Relaxed point defects in TeSc2I4 (Im-3m)

Each is one defect in a periodic cell, named by the atoms that it adds and removes. Nearby atoms may have rearranged, and its site needn't be the most stable one. Unless it was free, the lattice is the bulk crystal's, which may come from another functional.

One interstitial H atom (HI36Sc18Te9, charge +1), loosely relaxed in r2SCAN+rVV10:
64
Lattice="0 0 -11.6904 0 11.6904 0 17.5357 5.8452 -5.8452" pbc="T T T"
Sc 11.69 5.829 -14.724
I 11.687 8.7 -14.65
I 14.645 11.695 -14.656
I 8.81 5.846 -14.58
I 14.573 5.844 -14.573
I 17.532 8.814 -14.557
Sc 17.528 11.691 -14.61
I 17.529 14.572 -14.566
I 11.689 14.668 -14.625
Sc 5.824 2.904 -11.695
I 2.96 2.958 -11.689
I 8.747 2.988 -11.692
Sc 2.875 5.843 -11.687
Te 5.788 5.847 -11.693
Sc 8.59 5.834 -11.693
Sc 14.789 5.826 -11.688
Te 11.691 5.892 -11.686
H 11.708 7.562 -11.659
I 2.95 8.73 -11.686
I 8.715 8.696 -11.686
I 14.673 8.69 -11.689
Sc 5.812 8.792 -11.686
Te 5.878 11.695 -11.694
Te 17.505 11.689 -11.688
I 14.636 14.671 -11.691
I 5.859 2.877 -8.823
I 2.866 5.847 -8.811
I 8.81 5.849 -8.806
I 14.57 5.843 -8.8
I 5.845 8.809 -8.812
I 17.533 8.803 -8.81
Sc 5.855 11.69 -8.773
Sc 17.527 11.685 -8.767
I 17.522 14.562 -8.821
I 11.688 8.703 -8.724
I 2.982 11.691 -8.725
I 8.739 11.681 -8.724
I 14.643 11.684 -8.726
I 11.69 14.674 -8.746
Sc 11.69 5.829 -8.65
Sc 2.976 11.693 -5.85
Sc 0.039 2.942 -5.84
I 2.899 2.889 -5.847
Te 11.689 5.843 -5.842
Sc 0.024 8.746 -5.847
I 2.892 8.806 -5.848
I 8.825 8.809 -5.841
Sc 11.691 8.812 -5.841
I 14.557 8.808 -5.844
Te 0.06 11.687 -5.843
Te 5.865 11.692 -5.849
Sc 8.759 11.692 -5.844
Te 11.693 11.693 -5.839
Sc 14.628 11.69 -5.846
Te 17.521 11.686 -5.843
I 8.828 14.576 -5.838
Sc 11.691 14.571 -5.841
I 14.554 14.572 -5.845
I 2.979 11.693 -2.973
I 8.736 11.692 -2.964
I 5.853 2.887 -2.878
I 2.866 5.844 -2.874
I 5.845 8.819 -2.868
Sc 5.854 11.696 -2.925

One interstitial H atom (HI36Sc18Te9, charge -1), loosely relaxed in r2SCAN+rVV10:
64
Lattice="0 0 -11.6904 0 11.6904 0 17.5357 5.8452 -5.8452" pbc="T T T"
I 11.693 8.718 -14.657
I 14.65 11.676 -14.672
I 11.672 14.647 -14.651
Sc 11.693 5.84 -14.603
I 14.567 5.817 -14.552
I 8.807 5.856 -14.569
I 17.496 14.579 -14.568
Sc 5.849 2.929 -11.7
I 2.984 2.988 -11.718
I 8.732 2.977 -11.692
Sc 14.593 5.834 -11.653
Sc 2.897 5.864 -11.694
Te 5.838 5.863 -11.697
Sc 8.746 5.856 -11.689
Te 11.655 5.871 -11.679
I 2.951 8.749 -11.703
I 8.707 8.737 -11.694
I 14.802 8.676 -11.736
Sc 5.826 8.794 -11.704
Te 5.86 11.705 -11.718
I 14.619 14.62 -11.675
Te 17.381 17.365 -11.261
I 5.861 2.899 -8.831
I 0.035 2.979 -8.839
Sc 11.638 5.847 -8.763
I 14.472 5.848 -8.752
Sc 0 5.852 -8.754
I 2.882 5.887 -8.823
I 8.762 5.867 -8.804
I 5.826 8.831 -8.825
I 2.974 11.749 -8.85
Sc 5.837 11.711 -8.763
I 17.532 14.467 -8.784
I 11.666 8.729 -8.727
I 14.647 11.634 -8.738
I 8.721 11.687 -8.739
I 11.65 14.66 -8.717
H 1.398 1.41 -6.78
Sc 0.274 2.678 -5.996
Sc 2.669 11.974 -6.001
Te 0.026 5.787 -5.873
I 14.551 8.797 -5.857
I 2.846 8.977 -5.896
Te 5.819 11.714 -5.879
Sc 8.705 11.696 -5.862
Sc 14.621 11.679 -5.861
Te 17.529 11.68 -5.858
I 14.545 14.562 -5.859
Te 11.651 5.841 -5.828
Sc 0.003 8.686 -5.83
I 8.794 8.807 -5.848
Sc 11.673 8.772 -5.845
Te 11.678 11.687 -5.847
I 8.797 14.58 -5.848
Sc 11.671 14.598 -5.841
I 3.124 3.132 -5.718
I 0.056 2.926 -3.007
Sc 0.003 5.764 -2.98
Sc 5.81 11.708 -2.976
I 8.704 11.684 -2.991
I 2.975 11.756 -3.025
I 5.897 2.902 -2.872
I 2.89 5.873 -2.868
I 5.811 8.829 -2.888
